Relaxed structures: ZnGeO3

Films of ZnGeO3 with (100) faces were cut to different thicknesses. Each has the bulk's composition, and bare surfaces. The in-plane lattice was held at the bulk's, and all atoms relaxed.

The (100) surface of ZnGeO3 (Pnma), 5.1 Å film, relaxed in HSE06:
20
Lattice="7.3064 0 0 0 4.9905 0 0 0 17.4599" pbc="T T F"
O 3.867 3.987 6.499
O 7.093 3.987 6.499
Zn 5.48 0.021 6.791
Zn 1.827 4.832 7.138
O 5.48 1.926 7.31
O 1.827 2.96 7.558
Ge 3.712 2.668 7.677
Ge 7.248 2.668 7.677
O 0.416 0.952 8.177
O 3.237 0.952 8.177
O 4.069 3.447 9.283
O 6.891 3.447 9.283
Ge 0.058 0.173 9.783
Ge 3.595 0.173 9.783
O 5.48 0.465 9.902
O 1.827 4.421 10.15
Zn 5.48 2.336 10.322
Zn 1.827 2.516 10.669
O 0.214 1.492 10.961
O 3.44 1.492 10.961

The (100) surface of ZnGeO3 (Pnma), 5.1 Å film, relaxed in PBEsol:
20
Lattice="7.3407 0 0 0 5.0085 0 0 0 17.4599" pbc="T T F"
O 3.898 4.016 6.496
O 7.113 4.016 6.496
Zn 5.506 0.013 6.839
Zn 1.835 4.854 7.173
O 5.506 1.91 7.322
O 1.835 2.977 7.532
Ge 3.731 2.678 7.667
Ge 7.28 2.678 7.667
O 0.428 0.95 8.168
O 3.242 0.95 8.168
O 4.098 3.454 9.292
O 6.913 3.454 9.292
Ge 0.061 0.174 9.793
Ge 3.609 0.174 9.793
O 5.506 0.473 9.928
O 1.835 4.414 10.138
Zn 5.506 2.35 10.286
Zn 1.835 2.517 10.621
O 0.228 1.512 10.964
O 3.443 1.512 10.964

The (100) surface of ZnGeO3 (Pnma), 5.1 Å film, relaxed in r2SCAN:
20
Lattice="7.314 0 0 0 4.9923 0 0 0 17.4599" pbc="T T F"
O 3.877 3.995 6.5
O 7.094 3.995 6.5
Zn 5.485 0.018 6.822
Zn 1.828 4.84 7.156
O 5.485 1.917 7.317
O 1.828 2.966 7.557
Ge 3.715 2.667 7.671
Ge 7.256 2.667 7.671
O 0.42 0.948 8.178
O 3.237 0.948 8.178
O 4.077 3.445 9.282
O 6.894 3.445 9.282
Ge 0.058 0.17 9.789
Ge 3.599 0.17 9.789
O 5.485 0.47 9.903
O 1.828 4.413 10.143
Zn 5.485 2.344 10.304
Zn 1.828 2.514 10.638
O 0.22 1.499 10.96
O 3.437 1.499 10.96

The (100) surface of ZnGeO3 (Pnma), 7.6 Å film, relaxed in HSE06:
30
Lattice="7.3064 0 0 0 4.9905 0 0 0 19.9967" pbc="T T F"
O 3.842 3.852 6.434
O 7.118 3.852 6.434
Zn 5.48 4.837 6.684
O 5.48 1.766 7.151
Zn 1.827 4.771 7.418
Ge 3.791 2.526 7.594
Ge 7.169 2.526 7.594
O 1.827 2.845 7.688
O 0.357 0.885 8.288
O 3.297 0.885 8.288
O 4.12 3.396 9.144
O 6.84 3.396 9.144
Zn 1.827 2.485 9.704
Ge 0 0 9.998
Ge 3.653 0 9.998
O 5.48 0.555 10
O 1.827 4.436 9.997
Zn 5.48 2.506 10.293
O 0.467 1.595 10.853
O 3.187 1.595 10.853
O 4.01 4.105 11.709
O 6.95 4.105 11.709
O 5.48 2.146 12.309
Ge 0.138 2.464 12.402
Ge 3.515 2.464 12.402
Zn 5.48 0.219 12.578
O 1.827 3.225 12.846
Zn 1.827 0.154 13.312
O 0.189 1.138 13.563
O 3.464 1.138 13.563

The (100) surface of ZnGeO3 (Pnma), 7.6 Å film, relaxed in PBEsol:
30
Lattice="7.3407 0 0 0 5.0085 0 0 0 19.9967" pbc="T T F"
O 3.867 3.888 6.432
O 7.144 3.888 6.432
Zn 5.506 4.847 6.728
O 5.506 1.752 7.143
Zn 1.835 4.787 7.45
Ge 3.814 2.538 7.584
Ge 7.197 2.538 7.584
O 1.835 2.86 7.678
O 0.367 0.883 8.282
O 3.304 0.883 8.282
O 4.155 3.401 9.152
O 6.856 3.401 9.152
Zn 1.835 2.489 9.691
Ge 0 0 9.998
Ge 3.67 0 9.998
O 5.506 0.575 10.009
O 1.835 4.434 9.988
Zn 5.506 2.52 10.305
O 0.484 1.608 10.844
O 3.186 1.608 10.844
O 4.037 4.126 11.715
O 6.974 4.126 11.715
O 5.506 2.148 12.318
Ge 0.144 2.471 12.413
Ge 3.527 2.471 12.413
Zn 5.506 0.222 12.546
O 1.835 3.256 12.854
Zn 1.835 0.161 13.268
O 0.197 1.121 13.565
O 3.474 1.121 13.565

The (100) surface of ZnGeO3 (Pnma), 7.6 Å film, relaxed in r2SCAN:
30
Lattice="7.314 0 0 0 4.9923 0 0 0 19.9967" pbc="T T F"
O 3.848 3.871 6.438
O 7.123 3.871 6.438
Zn 5.485 4.843 6.722
O 5.485 1.766 7.154
Zn 1.828 4.779 7.42
Ge 3.793 2.531 7.589
Ge 7.178 2.531 7.589
O 1.828 2.853 7.687
O 0.363 0.885 8.289
O 3.294 0.885 8.289
O 4.129 3.395 9.145
O 6.842 3.395 9.145
Zn 1.828 2.482 9.703
Ge 0 0 9.998
Ge 3.657 0 9.998
O 5.485 0.563 9.995
O 1.828 4.429 10.002
Zn 5.485 2.51 10.294
O 0.472 1.597 10.852
O 3.185 1.597 10.852
O 4.02 4.107 11.708
O 6.951 4.107 11.708
O 5.485 2.139 12.31
Ge 0.136 2.461 12.407
Ge 3.521 2.461 12.407
Zn 5.485 0.214 12.577
O 1.828 3.227 12.843
Zn 1.828 0.15 13.274
O 0.191 1.121 13.559
O 3.466 1.121 13.559

The (100) surface of ZnGeO3 (Pnma), 10.1 Å film, relaxed in HSE06:
40
Lattice="7.3064 0 0 0 4.9905 0 0 0 22.5335" pbc="T T F"
O 3.817 3.89 6.429
O 7.142 3.89 6.429
Zn 5.48 4.875 6.668
O 5.48 1.816 7.131
Zn 1.827 4.8 7.359
Ge 3.785 2.573 7.613
Ge 7.175 2.573 7.613
O 1.827 2.915 7.807
O 0.364 0.917 8.262
O 3.289 0.917 8.262
O 4.127 3.447 9.137
O 6.833 3.447 9.137
Ge 3.726 0.093 9.933
Ge 7.234 0.093 9.933
O 5.48 0.691 9.887
Zn 1.827 2.581 9.875
O 1.827 4.545 10.122
Zn 5.48 2.627 10.406
O 0.434 1.607 10.939
O 3.219 1.607 10.939
O 4.087 4.103 11.594
O 6.872 4.103 11.594
Zn 1.827 0.132 12.128
O 5.48 2.049 12.411
Ge 0.073 2.589 12.6
Ge 3.58 2.589 12.6
O 1.827 3.186 12.646
Zn 5.48 0.085 12.658
O 0.474 0.951 13.397
O 3.179 0.951 13.397
O 4.017 3.412 14.271
O 6.942 3.412 14.271
O 5.48 0.42 14.727
Ge 0.131 0.078 14.921
Ge 3.522 0.078 14.921
Zn 5.48 2.304 15.174
O 1.827 4.311 15.402
Zn 1.827 2.38 15.866
O 0.164 1.395 16.104
O 3.489 1.395 16.104

The (100) surface of ZnGeO3 (Pnma), 10.1 Å film, relaxed in PBEsol:
40
Lattice="7.3407 0 0 0 5.0085 0 0 0 22.5335" pbc="T T F"
O 3.843 3.926 6.425
O 7.168 3.926 6.425
Zn 5.506 4.887 6.707
O 5.506 1.805 7.115
Zn 1.835 4.819 7.388
Ge 3.808 2.584 7.599
Ge 7.203 2.584 7.599
O 1.835 2.933 7.806
O 0.374 0.914 8.252
O 3.296 0.914 8.252
O 4.156 3.445 9.146
O 6.855 3.445 9.146
Ge 3.748 0.093 9.931
Ge 7.263 0.093 9.931
O 5.506 0.714 9.874
Zn 1.835 2.587 9.862
O 1.835 4.544 10.126
Zn 5.506 2.64 10.413
O 0.456 1.617 10.935
O 3.215 1.617 10.935
O 4.126 4.121 11.599
O 6.885 4.121 11.599
Zn 1.835 0.136 12.12
O 5.506 2.04 12.407
Ge 0.078 2.597 12.602
Ge 3.593 2.597 12.602
Zn 5.506 0.083 12.671
O 1.835 3.218 12.66
O 0.486 0.941 13.388
O 3.184 0.941 13.388
O 4.044 3.418 14.282
O 6.967 3.418 14.282
O 5.506 0.428 14.727
Ge 0.138 0.08 14.934
Ge 3.532 0.08 14.934
Zn 5.506 2.315 15.146
O 1.835 4.309 15.419
Zn 1.835 2.383 15.827
O 0.172 1.421 16.109
O 3.498 1.421 16.109

The (100) surface of ZnGeO3 (Pnma), 10.1 Å film, relaxed in r2SCAN:
40
Lattice="7.314 0 0 0 4.9923 0 0 0 22.5335" pbc="T T F"
O 3.824 3.907 6.431
O 7.147 3.907 6.431
Zn 5.485 4.879 6.7
O 5.485 1.813 7.131
Zn 1.828 4.808 7.365
Ge 3.787 2.575 7.606
Ge 7.184 2.575 7.606
O 1.828 2.921 7.805
O 0.369 0.915 8.264
O 3.288 0.915 8.264
O 4.135 3.441 9.138
O 6.836 3.441 9.138
Ge 3.731 0.089 9.934
Ge 7.24 0.089 9.934
O 5.485 0.695 9.879
Zn 1.828 2.575 9.868
O 1.828 4.535 10.127
Zn 5.485 2.626 10.404
O 0.441 1.608 10.938
O 3.216 1.608 10.938
O 4.098 4.104 11.595
O 6.873 4.104 11.595
Zn 1.828 0.13 12.129
O 5.485 2.038 12.407
Ge 0.074 2.586 12.599
Ge 3.583 2.586 12.599
Zn 5.485 0.079 12.666
O 1.828 3.191 12.655
O 0.478 0.945 13.396
O 3.179 0.945 13.396
O 4.026 3.411 14.27
O 6.945 3.411 14.27
O 5.485 0.425 14.729
Ge 0.13 0.079 14.928
Ge 3.527 0.079 14.928
Zn 5.485 2.311 15.168
O 1.828 4.309 15.403
Zn 1.828 2.383 15.833
O 0.167 1.41 16.102
O 3.49 1.41 16.102
